Relaxed surfaces of Te5Zn4Ga2 (I41/amd)

Miller indices refer to the conventional cell with roughly a = 4.3 Å, c = 67.5 Å. A slab's termination, or an adsorbate's site, needn't be the most stable one. Unless it was free, the lattice is the bulk crystal's, which may come from another functional.

A (101) slab (12 Ga, 30 Te and 24 Zn atoms), relaxed in r2SCAN+rVV10:
66
Lattice="4.3309 0 0 -2.1654 32.9853 0 0 0 26.9359" pbc="T T F"
Te 2.165 10.285 6.984
Te 2.165 16.275 7.349
Te 2.165 22.24 7.661
Zn 0 11.415 7.832
Ga 0 23.895 7.892
Zn 0 17.427 8.174
Te 0 29.985 8.217
Te 2.165 3.02 8.608
Zn 2.165 28.747 8.885
Ga 2.165 8.539 9.016
Zn 0 1.77 9.275
Ga 0 7.616 9.381
Zn 2.165 14.815 9.513
Te 0 13.278 9.597
Zn 2.165 20.841 9.839
Te 0 19.296 9.944
Ga 0 24.983 10.117
Te 2.165 26.663 10.411
Zn 0 31.164 10.559
Te 2.165 32.679 10.805
Zn 2.165 4.188 10.95
Te 0 5.704 11.226
Te 2.165 10.08 11.415
Zn 0 11.597 11.644
Te 2.165 16.133 11.825
Zn 0 17.649 12
Te 2.165 22.143 12.167
Ga 0 23.835 12.313
Zn 2.165 28.028 12.696
Te 0 29.553 12.681
Zn 0 1.066 13.069
Te 2.165 2.589 13.064
Ga 2.165 8.285 13.45
Ga 0 7.284 13.486
Te 0 12.979 13.871
Zn 2.165 14.503 13.866
Zn 2.165 20.526 14.24
Te 0 19.001 14.255
Ga 0 24.719 14.623
Te 2.165 26.411 14.769
Zn 0 30.905 14.936
Te 2.165 32.421 15.111
Zn 2.165 3.972 15.292
Te 0 5.488 15.521
Te 2.165 9.864 15.71
Zn 0 11.381 15.986
Te 2.165 15.875 16.131
Zn 0 17.39 16.377
Te 2.165 21.891 16.525
Ga 0 23.571 16.819
Te 0 29.258 16.992
Zn 2.165 27.713 17.097
Te 2.165 2.291 17.338
Zn 0 0.754 17.423
Ga 2.165 7.953 17.555
Zn 2.165 13.798 17.661
Ga 0 7.03 17.92
Zn 2.165 19.807 18.051
Te 0 12.549 18.328
Te 0 18.569 18.719
Zn 0 31.126 18.762
Ga 0 24.659 19.044
Zn 2.165 4.154 19.103
Te 2.165 26.314 19.275
Te 2.165 32.279 19.587
Te 0 5.283 19.952

A (101) slab (12 Ga, 30 Te and 24 Zn atoms), relaxed in r2SCAN+rVV10:
66
Lattice="4.3309 0 0 -2.1654 32.9853 0 0 0 27.291" pbc="T T F"
Te 0 13.056 7.407
Ga 0 8.975 7.669
Te 0 19.118 7.757
Ga 0 25.123 8.072
Te 2.165 26.82 8.133
Zn 2.165 14.221 8.233
Te 2.165 32.831 8.511
Zn 2.165 20.269 8.584
Te 0 6.089 9.082
Zn 0 31.578 9.205
Te 2.165 10.014 9.561
Zn 0 11.655 9.622
Zn 2.165 4.809 9.703
Zn 0 17.67 9.932
Te 2.165 16.122 9.971
Ga 0 23.847 10.211
Te 2.165 22.126 10.364
Zn 2.165 27.971 10.434
Te 0 29.514 10.73
Zn 0 1.067 10.808
Te 2.165 2.62 11.047
Ga 0 7.333 11.554
Ga 2.165 8.324 11.679
Te 0 13.004 11.871
Zn 2.165 14.516 12.057
Te 0 18.95 12.26
Zn 2.165 20.481 12.448
Ga 0 24.712 12.545
Te 2.165 26.42 12.604
Zn 0 30.924 12.945
Te 2.165 32.476 12.957
Zn 2.165 3.881 13.365
Te 0 5.366 13.43
Te 2.165 9.918 13.861
Zn 0 11.403 13.926
Te 2.165 15.794 14.334
Zn 0 17.346 14.346
Te 2.165 21.85 14.687
Ga 0 23.558 14.746
Zn 2.165 27.788 14.843
Te 0 29.32 15.031
Zn 0 0.768 15.234
Te 2.165 2.281 15.42
Ga 0 6.96 15.612
Ga 2.165 7.951 15.736
Te 0 12.664 16.243
Zn 2.165 14.217 16.483
Te 0 18.756 16.561
Zn 2.165 20.299 16.857
Te 2.165 26.143 16.927
Ga 0 24.422 17.08
Te 2.165 32.148 17.32
Zn 0 30.6 17.359
Zn 0 10.475 17.588
Zn 2.165 3.629 17.669
Te 0 5.27 17.73
Zn 0 16.692 18.086
Te 2.165 9.195 18.209
Zn 2.165 28.001 18.707
Te 2.165 15.438 18.779
Zn 0 1.063 19.058
Te 2.165 21.45 19.157
Ga 0 23.146 19.219
Te 0 29.152 19.534
Ga 2.165 6.309 19.622
Te 2.165 2.229 19.884

A (1 1 22) slab (20 Ga, 50 Te and 40 Zn atoms), relaxed in r2SCAN+rVV10:
110
Lattice="6.1248 0 0 0 47.0968 0 0 0 23.1675" pbc="T T F"
Ga 1.811 5.743 6.775
Ga 5.845 29.291 6.775
Te 6.024 7.74 7.122
Te 6.003 12.068 7.108
Te 6.02 16.338 7.096
Te 6.029 20.634 7.104
Te 1.632 31.288 7.122
Te 1.653 35.616 7.108
Te 1.636 39.886 7.096
Te 1.627 44.183 7.104
Te 1.716 1.38 7.208
Te 5.939 24.928 7.208
Ga 0.518 3.756 7.76
Zn 1.085 9.907 7.806
Zn 1.116 14.192 7.84
Zn 1.115 18.469 7.834
Ga 1.013 27.305 7.76
Zn 0.446 33.455 7.806
Zn 0.415 37.74 7.84
Zn 0.416 42.018 7.834
Zn 1.065 22.778 7.905
Zn 0.466 46.326 7.905
Ga 4.684 3.396 9.302
Zn 4.675 16.311 9.349
Zn 4.644 20.605 9.325
Ga 2.972 26.945 9.302
Zn 2.981 39.859 9.349
Zn 3.011 44.153 9.325
Te 3.069 5.573 9.388
Zn 4.7 7.692 9.358
Te 3.111 9.861 9.423
Zn 4.649 12.019 9.357
Te 4.587 29.121 9.388
Zn 2.956 31.24 9.358
Te 4.545 33.41 9.423
Zn 3.007 35.567 9.357
Ga 3.1 1.528 9.512
Te 3.111 14.182 9.469
Te 3.118 18.464 9.457
Te 3.093 22.763 9.511
Ga 4.556 25.077 9.512
Te 4.545 37.73 9.469
Te 4.538 42.012 9.457
Te 4.563 46.311 9.511
Ga 1.544 1.224 11.396
Ga 6.112 24.772 11.396
Te 0.031 20.614 11.547
Te 1.5 44.162 11.547
Te 0.031 3.487 11.621
Zn 1.595 5.655 11.555
Te 0.013 7.762 11.593
Zn 1.57 9.917 11.554
Te 0.001 12.05 11.584
Zn 1.57 14.184 11.613
Te 0.013 16.339 11.575
Zn 1.595 18.446 11.613
Te 1.5 27.036 11.621
Zn 6.061 29.204 11.555
Te 1.518 31.31 11.593
Zn 6.086 33.465 11.554
Te 1.531 35.599 11.584
Zn 6.086 37.732 11.613
Te 1.518 39.887 11.575
Zn 6.061 41.994 11.613
Ga 1.544 22.877 11.772
Ga 6.112 46.426 11.772
Te 3.093 1.338 13.657
Te 3.118 5.637 13.711
Te 3.111 9.919 13.699
Te 3.111 14.24 13.744
Ga 3.1 22.573 13.655
Te 4.563 24.886 13.657
Te 4.538 29.186 13.711
Te 4.545 33.468 13.699
Te 4.545 37.788 13.744
Ga 4.556 46.121 13.655
Zn 4.644 3.496 13.843
Zn 4.675 7.79 13.818
Zn 4.649 12.082 13.81
Zn 4.7 16.409 13.809
Te 3.069 18.528 13.779
Zn 3.011 27.044 13.843
Zn 2.981 31.338 13.818
Zn 3.007 35.631 13.81
Zn 2.956 39.958 13.809
Te 4.587 42.077 13.779
Ga 4.684 20.705 13.866
Ga 2.972 44.253 13.866
Zn 1.065 1.323 15.263
Zn 1.115 5.632 15.334
Zn 1.116 9.909 15.327
Zn 0.466 24.871 15.263
Zn 0.416 29.18 15.334
Zn 0.415 33.458 15.327
Zn 1.085 14.194 15.361
Ga 0.518 20.345 15.408
Zn 0.446 37.743 15.361
Ga 1.013 43.893 15.408
Te 6.024 16.361 16.046
Te 1.716 22.721 15.96
Te 1.632 39.909 16.046
Te 5.939 46.27 15.96
Te 6.029 3.467 16.063
Te 6.02 7.763 16.072
Te 6.003 12.033 16.06
Te 1.627 27.015 16.063
Te 1.636 31.311 16.072
Te 1.653 35.581 16.06
Ga 1.811 18.358 16.393
Ga 5.845 41.907 16.393

A (001) slab (8 Ga, 20 Te and 16 Zn atoms), relaxed in r2SCAN+rVV10 with the first 34 atoms held:
44
Lattice="6.1248 0 0 0 6.1248 0 0 0 47.1741" pbc="T T F"
Te 1.531 1.531 11.656
Te 4.594 4.594 11.656
Zn 0 0 13.163
Zn 3.062 3.062 13.163
Te 4.594 1.531 14.672
Te 1.531 4.594 14.672
Zn 3.062 0 16.181
Zn 0 3.062 16.181
Te 1.531 1.531 17.685
Te 4.594 4.594 17.685
Ga 0 0 19.378
Ga 3.062 3.062 19.378
Ga 4.594 1.531 20.39
Ga 1.531 4.594 20.39
Te 3.062 0 22.083
Te 0 3.062 22.083
Zn 1.531 1.531 23.587
Zn 4.594 4.594 23.587
Te 0 0 25.096
Te 3.062 3.062 25.096
Zn 4.594 1.531 26.605
Zn 1.531 4.594 26.605
Te 3.062 0 28.113
Te 0 3.062 28.113
Zn 1.531 1.531 29.62
Zn 4.594 4.594 29.62
Te 0 0 31.129
Te 3.062 3.062 31.129
Zn 4.594 1.531 32.638
Zn 1.531 4.594 32.638
Te 3.062 0 34.142
Te 0 3.062 34.142
Ga 1.531 1.531 35.836
Ga 4.594 4.594 35.836
Zn 0 0 8.469
Te 4.402 1.723 8.548
Te 1.723 4.402 8.548
Zn 3.062 0 10.122
Zn 0 3.062 10.122
Ga 0 0 36.873
Ga 3.062 3.062 36.873
Te 4.404 1.342 38.632
Te 1.72 4.783 38.632
Zn 0 3.062 38.668

A (103) slab (12 Ga, 30 Te and 24 Zn atoms), relaxed in r2SCAN+rVV10 with the first 24 atoms held:
66
Lattice="4.3309 0 0 -2.1654 33.5491 0 0 0 26.9261" pbc="T T F"
Te 0 4.238 11.298
Zn 2.165 27.013 11.379
Te 0 28.493 11.671
Te 0 17.847 11.777
Te 2.165 8.553 12.15
Zn 2.165 19.328 12.069
Zn 0 10.028 12.441
Zn 2.165 32.932 12.547
Te 2.165 0.863 12.839
Ga 0 23.457 12.884
Te 2.165 25.118 13.212
Te 2.165 14.468 13.317
Zn 0 15.948 13.609
Ga 0 5.48 13.751
Ga 2.165 6.472 13.946
Zn 0 29.554 14.088
Te 2.165 31.033 14.38
Te 2.165 20.384 14.485
Ga 0 22.045 14.813
Te 0 11.09 14.858
Zn 2.165 12.57 15.15
Zn 2.165 1.924 15.256
Te 0 3.4 15.547
Zn 2.165 26.174 15.628
Te 0 29.476 7.3
Te 0 18.586 7.423
Te 2.165 9.359 7.748
Zn 2.165 28.142 7.832
Ga 0 24.211 8.167
Zn 2.165 19.591 8.349
Te 2.165 1.871 8.453
Zn 0 10.393 8.721
Zn 0 0.535 8.934
Te 2.165 15.24 8.888
Te 2.165 25.87 9.02
Zn 0 16.682 9.286
Ga 2.165 7.395 9.55
Ga 0 6.428 9.8
Zn 0 30.336 9.754
Te 2.165 31.83 10.17
Te 2.165 21.276 10.329
Ga 0 23.001 10.434
Te 0 11.992 10.717
Zn 2.165 13.559 10.781
Zn 2.165 2.713 10.929
Te 0 27.664 15.895
Te 0 17.118 16.002
Te 2.165 7.744 16.354
Zn 2.165 18.629 16.431
Zn 0 9.214 16.716
Zn 2.165 32.007 16.839
Te 0 33.54 17.034
Ga 0 22.967 17.1
Zn 0 14.952 17.269
Te 2.165 24.482 17.642
Te 2.165 13.605 17.68
Ga 2.165 5.592 17.93
Zn 0 29.274 17.898
Ga 0 4.625 18.111
Ga 0 21.074 18.663
Zn 2.165 11.257 18.804
Te 2.165 30.317 18.845
Te 2.165 19.436 18.904
Zn 2.165 1.635 18.998
Te 0 9.972 19.258
Te 0 2.675 19.953
